Relaxed surfaces of ZrNi2B2C (I4/mmm)

Miller indices refer to the conventional cell with roughly a = 3.4 Å, c = 10.4 Å. A slab's termination, or an adsorbate's site, needn't be the most stable one. Unless it was free, the lattice is the bulk crystal's, which may come from another functional.

A (112) slab (10 B, 5 C, 10 Ni and 5 Zr atoms), relaxed in r2SCAN:
30
Lattice="4.7753 0 0 0 5.8139 0 0 0 24.9314" pbc="T T F"
B 0 3.499 7.666
C 0 4.91 8.007
Ni 1.207 2.05 8.124
Ni 3.568 2.05 8.124
Zr 2.388 4.785 8.314
B 0 0.477 8.579
B 2.388 2.485 9.64
Ni 1.191 0.915 10.25
Ni 3.584 0.915 10.25
C 2.388 3.828 10.324
Zr 0 3.87 10.409
B 2.388 5.216 10.915
B 0 1.512 11.814
C 0 2.872 12.466
Zr 2.388 2.872 12.466
Ni 1.191 5.779 12.466
Ni 3.584 5.779 12.466
B 0 4.233 13.118
B 2.388 0.529 14.017
Zr 0 1.875 14.523
C 2.388 1.917 14.608
Ni 1.191 4.83 14.681
Ni 3.584 4.83 14.681
B 2.388 3.259 15.292
B 0 5.268 16.353
Zr 2.388 0.959 16.618
Ni 1.207 3.694 16.808
Ni 3.568 3.694 16.808
C 0 0.835 16.924
B 0 2.246 17.266

A (001) slab (6 B, 3 C, 6 Ni and 3 Zr atoms), relaxed in r2SCAN with the first 6 atoms held:
18
Lattice="3.3766 0 0 0 3.3766 0 0 0 29.4136" pbc="T T F"
C 0 0 12.801
Zr 1.688 1.688 12.801
B 0 0 14.291
Ni 1.688 0 15.452
Ni 0 1.688 15.452
B 1.688 1.688 16.613
C 1.688 1.688 7.399
Zr 0 0 7.71
B 1.688 1.688 8.938
Ni 1.688 0 10.147
Ni 0 1.688 10.147
B 0 0 11.318
Zr 0 0 18.017
C 1.688 1.688 18.106
B 1.688 1.688 19.588
Ni 1.688 0 20.751
Ni 0 1.688 20.751
B 0 0 21.648

A (110) slab (20 B, 10 C, 20 Ni and 10 Zr atoms), relaxed in r2SCAN with the first 16 atoms held:
60
Lattice="4.7753 0 0 0 10.6021 0 0 0 26.9382" pbc="T T F"
Ni 1.194 2.651 12.275
Ni 3.581 2.651 12.275
Ni 1.194 7.952 12.275
Ni 3.581 7.952 12.275
Zr 0 0 13.469
C 2.388 0 13.469
B 2.388 1.49 13.469
B 0 3.812 13.469
C 0 5.301 13.469
Zr 2.388 5.301 13.469
B 0 6.791 13.469
B 2.388 9.113 13.469
Ni 1.194 2.651 14.663
Ni 3.581 2.651 14.663
Ni 1.194 7.952 14.663
Ni 3.581 7.952 14.663
Ni 1.194 2.651 7.522
Ni 3.581 2.651 7.522
C 0 5.312 8.543
C 2.388 10.591 8.543
B 2.388 1.482 8.644
B 0 3.819 8.644
Zr 0 0.207 8.876
Zr 2.388 5.094 8.876
B 0 6.707 8.911
B 2.388 9.196 8.911
Ni 1.194 7.952 9.807
Ni 3.581 7.952 9.807
Ni 1.194 2.651 9.888
Ni 3.581 2.651 9.888
B 2.388 6.835 11.039
B 0 9.068 11.039
Zr 2.388 0.187 11.119
B 0 1.472 11.099
B 2.388 3.829 11.099
Zr 0 5.114 11.119
C 2.388 5.343 11.084
C 0 10.561 11.084
Zr 0 5.488 15.819
B 2.388 6.773 15.839
B 0 9.13 15.839
Zr 2.388 10.415 15.819
C 0 0.042 15.854
B 0 1.534 15.899
B 2.388 3.767 15.899
C 2.388 5.26 15.854
Ni 1.194 2.651 17.131
Ni 3.581 2.651 17.131
Ni 1.194 7.952 17.05
Ni 3.581 7.952 17.05
B 2.388 1.406 18.027
B 0 3.895 18.027
Zr 2.388 5.508 18.062
Zr 0 10.395 18.062
B 0 6.783 18.294
B 2.388 9.12 18.294
C 2.388 0.011 18.396
C 0 5.29 18.396
Ni 1.194 7.952 19.417
Ni 3.581 7.952 19.417

A (101) slab (20 B, 10 C, 20 Ni and 10 Zr atoms), relaxed in r2SCAN:
60
Lattice="5.8139 0 0 1.9611 6.4623 0 0 0 31.087" pbc="T T F"
Zr 5.795 0.014 7.924
Ni 3.031 0.799 8.304
Ni 4.054 4.084 8.373
B 4.446 2.096 8.634
B 5.513 5.445 8.692
C 5.82 1.802 9.13
C 6.84 4.949 9.143
B 1.4 1.38 9.487
B 2.418 4.516 9.513
Ni 2.936 2.614 9.88
Ni 3.872 5.899 9.884
Zr 5.783 3.549 10.675
Zr 4.817 0.297 10.856
Ni 1.901 1.196 11.501
Ni 2.876 4.408 11.5
B 4.412 5.711 11.843
B 3.442 2.487 11.855
C 4.797 2.097 12.336
C 5.754 5.289 12.341
B 6.165 1.659 12.767
B 7.134 4.889 12.771
Ni 1.902 2.952 13.121
Ni 2.871 6.184 13.115
Zr 3.983 0.551 14.011
Zr 4.924 3.802 13.962
Ni 0.948 1.478 14.731
Ni 1.927 4.707 14.731
B 2.495 2.773 15.089
B 3.474 6.002 15.084
C 3.853 2.359 15.544
C 4.833 5.591 15.544
B 5.211 1.946 15.998
B 6.192 5.179 16.003
Ni 5.779 0.012 16.356
Ni 6.758 3.241 16.356
Zr 2.782 0.917 17.125
Zr 3.723 4.168 17.076
Ni 5.803 1.767 17.966
Ni 6.796 4.998 17.972
B 1.541 3.06 18.32
B 2.532 6.292 18.316
C 3.913 5.892 18.746
C 2.909 2.622 18.751
B 4.264 2.232 19.232
B 5.255 5.47 19.244
Ni 4.83 0.311 19.587
Ni 5.805 3.523 19.586
Zr 2.889 4.422 20.231
Zr 1.923 1.17 20.412
Ni 4.77 2.105 21.207
Ni 5.795 5.283 21.203
B 5.288 0.203 21.574
B 6.305 3.339 21.6
C 2.826 6.232 21.944
C 1.886 2.917 21.957
B 4.154 5.736 22.395
B 3.26 2.623 22.453
Ni 3.651 0.635 22.714
Ni 4.675 3.92 22.783
Zr 1.91 4.705 23.163
